Relaxed structures: Pm-3m Sr3SnO(110) on Immm Nb3B4(011)

3 cells of Sr3SnO(110) on 5 of Nb3B4(011), with [1-11] along [31-1]; the film is strained by +4.7% and −2.9% in the plane and −0.4% along its normal. The learned potential PET-MAD placed the film on the substrate, for up to three pairs of terminations. DFT then relaxed up to 6 Å on each side of the interface, with the rest of the substrate held and the rest of the film rigid, and the same atoms of each slab alone.

The interface (80 B, 60 Nb, 12 O, 12 Sn and 36 Sr atoms), relaxed in r2SCAN+rVV10:
200
Lattice="4.7116 7.2254 0 -10.9938 7.2254 0 0 0 40.96" pbc="T T F"
B -4.71 3.503 6.566
B -1.569 3.503 6.566
B 1.572 3.503 6.566
B -6.28 10.729 6.566
B -3.139 10.729 6.566
B -6.28 4.24 6.725
B -3.139 4.24 6.725
B 0.002 4.24 6.725
B -7.851 11.465 6.725
B -4.71 11.465 6.725
Nb -9.424 6.988 7.285
Nb -6.283 6.988 7.285
Nb -3.142 6.988 7.285
Nb -0.001 6.988 7.285
Nb 3.14 6.988 7.285
Nb -3.141 2.245 7.869
Nb 0 2.245 7.869
Nb -7.853 9.47 7.869
Nb -4.712 9.47 7.869
Nb -1.57 9.47 7.869
Nb -4.712 4.843 8.396
Nb -1.571 4.843 8.396
Nb 1.57 4.843 8.396
Nb -6.282 12.069 8.396
Nb -3.141 12.069 8.396
B 0 0.073 8.971
B -7.853 7.299 8.971
B -4.712 7.299 8.971
B -1.571 7.299 8.971
B 1.57 7.299 8.971
B -9.424 8.226 9.207
B -6.283 8.226 9.207
B -3.142 8.226 9.207
B -0.001 8.226 9.207
B 3.14 8.226 9.207
B -1.571 2.774 9.636
B 1.57 2.774 9.636
B -6.283 9.999 9.636
B -3.142 9.999 9.636
B -0.001 9.999 9.636
B -3.142 3.7 9.843
B -0.001 3.7 9.843
B -7.854 10.925 9.843
B -4.713 10.925 9.843
B -1.572 10.925 9.843
Nb -9.423 6.212 10.448
Nb -6.282 6.212 10.448
Nb -3.141 6.212 10.448
Nb 0 6.212 10.448
Nb 3.141 6.212 10.448
Nb 0 1.507 11.027
Nb -7.852 8.732 11.027
Nb -4.711 8.732 11.027
Nb -1.57 8.732 11.027
Nb 1.571 8.732 11.027
Nb -4.712 4.039 11.627
Nb -1.571 4.039 11.627
Nb 1.57 4.039 11.627
Nb -6.283 11.265 11.627
Nb -3.142 11.265 11.627
B -7.853 6.54 12.219
B -4.712 6.54 12.219
B -1.57 6.54 12.219
B 1.571 6.54 12.219
B -6.282 13.765 12.219
B -9.423 7.476 12.438
B -6.282 7.476 12.438
B -3.141 7.476 12.438
B 0 7.476 12.438
B 3.141 7.476 12.438
B -1.571 2.008 12.85
B -9.423 9.233 12.85
B -6.282 9.233 12.85
B -3.141 9.233 12.85
B 0 9.233 12.85
B -3.141 2.944 13.07
B 0 2.944 13.07
B -7.853 10.169 13.07
B -4.712 10.169 13.07
B -1.57 10.169 13.07
Nb -6.287 5.447 13.666
Nb -3.144 5.445 13.663
Nb -0.004 5.446 13.664
Nb 3.137 5.443 13.664
Nb -4.712 12.672 13.667
Nb -0.001 0.757 14.258
Nb -7.853 7.983 14.252
Nb -4.711 7.983 14.262
Nb -1.571 7.988 14.258
Nb 1.567 7.983 14.253
Nb -4.712 3.291 14.835
Nb -1.575 3.289 14.838
Nb 1.57 3.287 14.835
Nb -6.281 10.519 14.837
Nb -3.142 10.519 14.841
B 1.571 5.797 15.445
B -6.285 13.017 15.448
B -7.852 5.798 15.453
B -4.713 5.79 15.455
B -1.575 5.798 15.451
B -9.421 6.729 15.645
B -3.14 6.727 15.647
B -0.003 6.729 15.647
B 3.132 6.726 15.643
B -6.289 6.732 15.651
B -1.579 1.265 16.077
B -9.419 8.49 16.078
B -6.282 8.498 16.075
B -3.135 8.5 16.085
B -0.002 8.491 16.082
B -3.149 2.19 16.288
B -0.007 2.19 16.283
B -7.852 9.421 16.28
B -4.71 9.431 16.291
B -1.574 9.422 16.29
Nb -6.296 4.677 16.899
Nb -3.142 4.666 16.904
Nb 0.005 4.665 16.86
Nb -7.86 11.889 16.891
Nb -4.704 11.911 16.903
Nb 0.001 0.023 17.362
Nb -7.852 7.281 17.429
Nb -4.708 7.253 17.357
Nb -1.569 7.259 17.412
Nb 1.56 7.259 17.421
Nb -1.566 2.57 18
Nb 1.564 2.567 18
Nb -6.279 9.822 17.982
Nb -3.135 9.816 18.016
Nb -0.009 9.827 17.958
B -1.572 5.253 18.648
B 1.557 5.233 18.652
B -7.855 5.297 18.71
B -0.009 6.049 18.691
B -6.304 12.532 18.724
B -4.73 13.383 18.743
B -4.718 5.317 18.759
B -6.287 6.01 18.77
B 3.121 5.976 18.751
B -3.145 6.051 18.765
Sn -0.029 3.945 20.096
Sn -4.693 11.298 20.124
Sr -3.175 3.929 20.71
Sr -4.9 7.838 20.664
Sr -0.52 0.382 20.807
Sr -7.941 11.343 20.962
Sr 0.466 7.544 21.17
Sr -6.36 4.807 21.487
O 2.494 6.162 22.1
O 0.056 10.018 22.27
O -6.45 7.065 22.353
Sn -2.441 6.448 22.591
Sr -8.358 7.315 23.706
Sr 0.314 4.864 23.753
Sr -1.515 9.276 23.954
Sr -3.133 3.384 24.08
Sr -5.024 7.769 24.13
Sr 3.622 6.026 24.152
Sn -7.739 10.112 25.701
O -1.172 4.037 25.785
Sr -4.357 11.269 25.822
O -5.401 13.72 25.779
Sr -0.077 1.708 25.87
Sn -5.761 5.124 25.936
Sr -2.204 6.424 25.946
Sn 1.143 7.66 25.913
O -3.326 8.84 25.851
Sr -2.889 3.443 27.617
Sr 0.514 4.647 27.617
Sr -8.386 7.055 27.617
Sr -4.983 8.26 27.617
Sr -1.58 9.464 27.617
Sr -7.077 13.076 27.617
Sn -0.193 1.6 29.412
Sr -5.611 5.281 29.413
O 2.2 5.257 29.419
Sn -2.287 6.417 29.412
O -6.7 7.665 29.419
Sr 1.194 7.689 29.413
Sr -7.705 10.098 29.413
O 0.106 10.074 29.419
Sn -4.381 11.234 29.412
Sr 0.344 4.604 31.032
Sr -8.555 7.012 31.032
Sr -1.75 9.421 31.032
Sr -3.056 3.424 31.476
Sr 3.749 5.832 31.476
Sr -5.15 8.241 31.476
Sn -5.841 5.261 32.944
Sn 0.964 7.669 32.944
Sn -7.935 10.078 32.944
O -1.008 4.071 33.006
O -3.102 8.888 33.006
O -5.196 13.705 33.006
Sr -0.296 1.609 33.059
Sr -2.39 6.426 33.059
Sr -4.484 11.242 33.059
Sr 0.797 4.816 34.444
Sr -8.103 7.225 34.444
Sr -1.297 9.633 34.444

The strained slab of Pm-3m Sr3SnO(110) alone (12 O, 12 Sn and 36 Sr atoms), relaxed in r2SCAN+rVV10:
60
Lattice="4.7116 7.2254 0 -10.9938 7.2254 0 0 0 26.88" pbc="T T F"
Sr -2.61 3.646 6.61
Sr -4.704 8.463 6.61
Sr -6.798 13.28 6.61
Sr -5.807 5.258 8.021
Sr 0.999 7.667 8.021
Sr -7.901 10.075 8.021
Sn -0.349 1.686 8.135
O -4.405 2.905 8.066
O 2.401 5.314 8.066
Sn -2.443 6.503 8.135
O -6.499 7.722 8.066
Sn -4.538 11.32 8.135
Sr 0.352 4.668 9.601
Sr -8.547 7.077 9.601
Sr -1.742 9.485 9.601
Sr -3.061 3.435 10.017
Sr 3.744 5.843 10.017
Sr -5.155 8.252 10.017
Sr -0.139 1.695 11.645
O -1.208 4.085 11.648
Sn -5.712 5.248 11.637
Sr -2.233 6.512 11.645
Sn 1.093 7.656 11.637
O -3.302 8.902 11.648
Sn -7.806 10.065 11.637
Sr -4.327 11.329 11.645
O -5.396 13.719 11.648
Sr -2.895 3.48 13.441
Sr 0.508 4.684 13.441
Sr -8.392 7.093 13.441
Sr -4.989 8.297 13.441
Sr -1.586 9.501 13.441
Sr -7.083 13.114 13.441
Sn -0.198 1.637 15.235
Sr -5.617 5.318 15.237
O 2.194 5.294 15.243
Sn -2.292 6.454 15.235
O -6.706 7.703 15.243
Sr 1.189 7.726 15.237
Sr -7.711 10.135 15.237
O 0.1 10.111 15.243
Sn -4.386 11.271 15.235
Sr 0.339 4.641 16.856
Sr -8.561 7.049 16.856
Sr -1.755 9.458 16.856
Sr -3.062 3.461 17.299
Sr 3.743 5.869 17.299
Sr -5.156 8.278 17.299
O -1.014 4.108 18.83
Sn -5.847 5.298 18.768
O -9.914 6.517 18.83
Sn 0.959 7.706 18.768
O -3.108 8.925 18.83
Sn -7.941 10.115 18.768
Sr -0.301 1.646 18.883
Sr -2.395 6.463 18.883
Sr -4.489 11.28 18.883
Sr 0.791 4.854 20.268
Sr -8.109 7.262 20.268
Sr -1.303 9.67 20.268

The interface (80 B, 60 Nb, 12 O, 12 Sn and 36 Sr atoms), relaxed in r2SCAN+rVV10:
200
Lattice="4.7116 7.2254 0 -10.9938 7.2254 0 0 0 40.96" pbc="T T F"
Nb -9.423 7.665 6.659
Nb -6.282 7.665 6.659
Nb -3.141 7.665 6.659
Nb 0 7.665 6.659
Nb 3.141 7.665 6.659
Nb -3.141 3.015 7.305
Nb 0 3.015 7.305
Nb -7.853 10.241 7.305
Nb -4.712 10.241 7.305
Nb -1.571 10.241 7.305
Nb -7.853 5.628 7.825
Nb -4.712 5.628 7.825
Nb -1.571 5.628 7.825
Nb 1.57 5.628 7.825
Nb -6.283 12.853 7.825
B -0.001 0.868 8.315
B -7.854 8.093 8.315
B -4.712 8.093 8.315
B -1.571 8.093 8.315
B 1.57 8.093 8.315
B -1.572 1.786 8.538
B -9.424 9.011 8.538
B -6.283 9.011 8.538
B -3.142 9.011 8.538
B -0.001 9.011 8.538
B -4.713 3.541 8.948
B -1.572 3.541 8.948
B 1.569 3.541 8.948
B -6.284 10.767 8.948
B -3.143 10.767 8.948
B -6.284 4.471 9.168
B -3.143 4.471 9.168
B -0.002 4.471 9.168
B -7.855 11.697 9.168
B -4.714 11.697 9.168
Nb -9.423 6.968 9.766
Nb -6.282 6.968 9.766
Nb -3.141 6.968 9.766
Nb 0 6.968 9.766
Nb 3.141 6.968 9.766
Nb -3.141 2.267 10.397
Nb 0 2.267 10.397
Nb -7.853 9.492 10.397
Nb -4.712 9.492 10.397
Nb -1.571 9.492 10.397
Nb -4.713 4.789 10.988
Nb -1.571 4.789 10.988
Nb 1.57 4.789 10.988
Nb -6.283 12.015 10.988
Nb -3.142 12.015 10.988
B 0 0.079 11.565
B -7.853 7.304 11.565
B -4.711 7.304 11.565
B -1.57 7.304 11.565
B 1.571 7.304 11.565
B -9.424 8.233 11.784
B -6.283 8.233 11.784
B -3.142 8.233 11.784
B -0.001 8.233 11.784
B 3.14 8.233 11.784
B -1.57 2.761 12.201
B 1.571 2.761 12.201
B -6.282 9.986 12.201
B -3.141 9.986 12.201
B 0 9.986 12.201
B -3.141 3.697 12.421
B 0 3.697 12.421
B -7.853 10.922 12.421
B -4.712 10.922 12.421
B -1.57 10.922 12.421
Nb -9.423 6.196 13.007
Nb -6.282 6.196 13.007
Nb -3.141 6.196 13.007
Nb 0 6.196 13.007
Nb 3.141 6.196 13.007
Nb 0 1.506 13.601
Nb -7.853 8.731 13.601
Nb -4.712 8.731 13.601
Nb -1.57 8.731 13.601
Nb 1.571 8.731 13.601
Nb -4.709 4.04 14.197
Nb -1.565 4.04 14.195
Nb 1.572 4.038 14.195
Nb -6.278 11.265 14.192
Nb -3.134 11.266 14.2
B -7.857 6.542 14.777
B -4.717 6.543 14.766
B -1.575 6.547 14.77
B 1.571 6.54 14.759
B -6.276 13.764 14.767
B -9.423 7.479 14.996
B -6.292 7.474 14.992
B -3.14 7.478 14.991
B -0.006 7.476 14.992
B 3.143 7.477 14.984
B -1.569 2.025 15.443
B -6.293 9.246 15.437
B -3.143 9.249 15.444
B -0.003 9.245 15.449
B -9.425 9.251 15.453
B -3.134 2.953 15.648
B -4.717 10.182 15.649
B -0.001 2.957 15.659
B -7.864 10.178 15.65
B -1.573 10.175 15.655
Nb -6.286 5.445 16.213
Nb -3.145 5.438 16.188
Nb -0.002 5.444 16.199
Nb 3.138 5.442 16.186
Nb -4.713 12.67 16.209
Nb -4.723 7.978 16.732
Nb 1.574 7.961 16.735
Nb 0.002 0.745 16.762
Nb -7.859 7.96 16.786
Nb -1.577 7.96 16.776
Nb -4.704 3.268 17.436
Nb -1.589 3.291 17.444
Nb -6.293 10.511 17.417
Nb 1.569 3.297 17.464
Nb -3.136 10.515 17.452
B -1.585 5.844 17.909
B -4.723 5.872 17.901
B 1.573 5.857 17.883
B -6.291 13.057 17.946
B -7.85 5.813 18.017
B -9.432 6.678 18.198
B -6.288 6.741 18.222
B -3.18 6.716 18.167
B 0.005 6.678 18.226
B 3.152 6.71 18.153
B -1.578 1.203 18.591
B -9.443 8.356 18.573
B -3.176 8.445 18.608
B -6.282 8.451 18.632
B -0.001 2.029 18.736
B 0.009 8.413 18.665
B -7.88 9.301 18.738
B -4.726 9.301 18.665
B -1.573 9.307 18.749
B 1.568 9.255 18.676
Sr -5.793 4.898 20.253
Sr -5.07 11.934 20.311
Sr -1.856 6.854 20.52
Sn 1.457 2.462 20.583
Sr 2.024 6.756 20.608
Sr -2.769 3.189 21.28
Sr -5.118 8.418 21.474
O -4.178 6.008 21.943
O -5.885 10.636 22.144
Sn 0.115 4.664 22.331
O 2.489 8.405 22.251
Sn -1.826 9.627 22.327
Sr -7.861 10.572 23.487
Sr -0.346 1.513 23.637
Sr -2.514 6.463 23.839
Sr -5.602 5.239 23.866
Sr 0.899 7.904 23.887
Sr -4.445 11.13 23.933
O 1.406 2.286 25.658
Sr 0.352 4.651 25.675
Sn 3.817 5.936 25.717
O -0.744 7.132 25.7
Sr -8.52 7.194 25.728
Sn -5.192 8.289 25.661
O -2.766 11.969 25.696
Sn -3.097 3.544 25.768
Sr -1.761 9.521 25.769
Sr -0.294 1.712 27.461
Sr -5.791 5.325 27.461
Sr -2.388 6.529 27.461
Sr 1.014 7.734 27.461
Sr -7.885 10.142 27.461
Sr -4.482 11.346 27.461
Sr -3.017 3.551 29.257
Sn 0.308 4.687 29.256
O -4.105 5.935 29.264
Sr 3.789 5.959 29.257
Sn -8.592 7.095 29.256
O 2.7 8.344 29.264
Sr -5.111 8.367 29.257
Sn -1.786 9.504 29.256
O -6.199 10.752 29.264
Sr -5.961 5.282 30.876
Sr 0.845 7.69 30.876
Sr -8.055 10.099 30.876
Sr -0.462 1.693 31.32
Sr -2.556 6.51 31.32
Sr -4.65 11.327 31.32
Sn -3.247 3.53 32.788
Sn 3.559 5.939 32.788
Sn -5.341 8.347 32.788
Sr 0.205 4.695 32.904
Sr -8.695 7.104 32.904
O -0.508 7.158 32.85
Sr -1.889 9.512 32.904
O -9.408 9.566 32.85
O -2.602 11.975 32.85
Sr -5.508 5.495 34.288
Sr 1.297 7.903 34.288
Sr -7.603 10.312 34.288

The interface (80 B, 60 Nb, 12 O, 12 Sn and 36 Sr atoms), relaxed in r2SCAN+rVV10:
200
Lattice="4.7116 7.2254 0 -10.9938 7.2254 0 0 0 40.96" pbc="T T F"
B 0.001 0.984 6.501
B -1.57 1.836 6.529
B -7.852 8.209 6.501
B -4.711 8.209 6.501
B -1.57 8.209 6.501
B 1.571 8.209 6.501
B -9.422 9.061 6.529
B -6.281 9.061 6.529
B -3.14 9.061 6.529
B 0.001 9.061 6.529
B -4.712 3.525 6.923
B -1.571 3.525 6.923
B 1.57 3.525 6.923
B -6.283 10.751 6.923
B -3.142 10.751 6.923
B -6.282 4.354 7.246
B -3.141 4.354 7.246
B 0 4.354 7.246
B -7.853 11.579 7.246
B -4.712 11.579 7.246
Nb -9.424 7.007 7.622
Nb -6.283 7.007 7.622
Nb -3.142 7.007 7.622
Nb 0 7.007 7.622
Nb 3.141 7.007 7.622
Nb -3.142 2.282 8.39
Nb -0.001 2.282 8.39
Nb -7.854 9.507 8.39
Nb -4.712 9.507 8.39
Nb -1.571 9.507 8.39
Nb -4.712 4.808 8.87
Nb -1.571 4.808 8.87
Nb 1.57 4.808 8.87
Nb -6.283 12.033 8.87
Nb -3.142 12.033 8.87
B 0 0.057 9.46
B -7.853 7.282 9.46
B -4.712 7.282 9.46
B -1.571 7.282 9.46
B 1.57 7.282 9.46
B -9.425 8.216 9.68
B -6.284 8.216 9.68
B -3.142 8.216 9.68
B -0.001 8.216 9.68
B 3.14 8.216 9.68
B -1.571 2.776 10.13
B 1.57 2.777 10.13
B -6.283 10.002 10.13
B -3.142 10.002 10.13
B -0.001 10.002 10.13
B -3.142 3.712 10.353
B -0.001 3.712 10.353
B -7.854 10.937 10.353
B -4.713 10.937 10.353
B -1.572 10.937 10.353
Nb -9.423 6.208 10.915
Nb -6.282 6.208 10.915
Nb -3.141 6.208 10.915
Nb 0 6.208 10.915
Nb 3.141 6.208 10.915
Nb 0 1.506 11.512
Nb -7.853 8.731 11.512
Nb -4.712 8.731 11.512
Nb -1.57 8.731 11.512
Nb 1.571 8.731 11.512
Nb -4.712 4.04 12.106
Nb -1.57 4.04 12.106
Nb 1.571 4.04 12.106
Nb -6.282 11.265 12.106
Nb -3.141 11.265 12.106
B -7.853 6.54 12.692
B -4.712 6.54 12.692
B -1.57 6.54 12.692
B 1.571 6.54 12.692
B -6.282 13.765 12.692
B -9.423 7.476 12.911
B -6.282 7.476 12.911
B -3.141 7.476 12.911
B 0 7.476 12.911
B 3.141 7.476 12.911
B -1.573 1.998 13.335
B -9.426 9.226 13.335
B -6.286 9.229 13.332
B -3.141 9.225 13.33
B -0.001 9.223 13.333
B -3.141 2.933 13.55
B -0.002 2.937 13.547
B -4.714 10.163 13.542
B -1.569 10.161 13.541
B -7.858 10.165 13.55
Nb -6.283 5.445 14.138
Nb -3.145 5.441 14.142
Nb 0 5.441 14.145
Nb 3.135 5.441 14.145
Nb -4.712 12.666 14.14
Nb -0.003 0.748 14.73
Nb -7.853 7.98 14.738
Nb -4.715 7.977 14.729
Nb -1.57 7.97 14.727
Nb 1.565 7.97 14.744
Nb -4.704 3.285 15.333
Nb -1.575 3.293 15.34
Nb 1.564 3.302 15.338
Nb -6.285 10.525 15.33
Nb -3.14 10.524 15.321
B -7.847 5.782 15.942
B -4.715 5.784 15.939
B -1.57 5.769 15.933
B -6.282 12.984 15.93
B 1.561 5.763 15.951
B -9.41 6.718 16.128
B -6.283 6.723 16.148
B -3.149 6.709 16.143
B 3.125 6.714 16.138
B 0.004 6.709 16.154
B -9.42 8.498 16.549
B -3.143 8.467 16.524
B -1.591 1.248 16.551
B -6.282 8.484 16.559
B 0.018 8.463 16.575
B -1.55 9.391 16.735
B -3.142 2.162 16.807
B -0.006 2.187 16.752
B -7.863 9.417 16.781
B -4.712 9.412 16.753
Nb -6.261 4.644 17.31
Nb -3.148 4.643 17.295
Nb -7.855 11.912 17.346
Nb -0.029 4.668 17.356
Nb -4.697 11.898 17.365
Nb 0.012 0.059 17.719
Nb -7.863 7.279 17.797
Nb -4.711 7.275 17.835
Nb -1.583 7.267 17.793
Nb 1.573 7.225 17.882
Nb -6.301 9.841 18.436
Nb -3.079 9.753 18.375
Nb -1.533 2.454 18.516
Nb 1.52 2.544 18.514
Nb -0.035 9.703 18.538
Sr -2.683 5.147 20.542
Sn -7.886 10.992 20.609
Sr -6.884 4.94 20.665
Sr -6.273 13.981 20.699
Sn 1.674 8.852 20.87
Sr -4.801 9.518 21.083
Sr -1.575 8.2 21.784
Sr 0.054 3.12 21.885
O -0.977 5.574 22.317
O -2.819 10.325 22.325
O -10.095 8.098 22.395
Sn -4.907 6.764 22.581
Sr -7.944 8.292 23.313
Sr 0.984 6.19 23.546
Sr -5.908 3.913 24.006
Sr -2.401 5.275 24.192
Sr -0.196 0.287 24.315
Sr -4.299 9.851 24.255
Sn 0.211 3.293 25.778
O 2.593 6.818 25.76
O -4.191 4.374 25.874
Sr -5.354 6.875 25.894
Sn -1.746 8.103 25.895
Sr 1.514 9.219 25.894
O -6.239 9.28 25.874
Sr -7.409 11.534 25.851
Sn -3.977 12.872 25.886
Sr -2.529 5.02 27.643
Sr 0.874 6.224 27.643
Sr 4.277 7.428 27.643
Sr -8.026 8.632 27.643
Sr -4.623 9.837 27.643
Sr -1.22 11.041 27.643
Sr 0.194 3.182 29.439
O -0.812 5.614 29.445
Sn -5.225 6.862 29.438
O -9.712 8.022 29.445
Sr -1.901 7.998 29.439
Sn 1.58 9.271 29.438
O -2.906 10.431 29.445
Sn -7.319 11.679 29.438
Sr -3.995 12.815 29.439
Sr -5.762 3.859 31.058
Sr 1.043 6.267 31.058
Sr -7.856 8.676 31.058
Sr -0.267 0.222 31.502
Sr -2.361 5.039 31.502
Sr -4.455 9.856 31.502
Sn 0.424 3.202 32.97
O -4.41 4.391 33.032
Sn -8.476 5.61 32.97
O 2.396 6.8 33.032
Sn -1.671 8.019 32.97
O -6.504 9.208 33.032
Sr -3.028 2.037 33.085
Sr -5.122 6.854 33.085
Sr -7.216 11.671 33.085
Sr 0.591 6.054 34.47
Sr -8.309 8.463 34.47
Sr -1.503 10.871 34.47
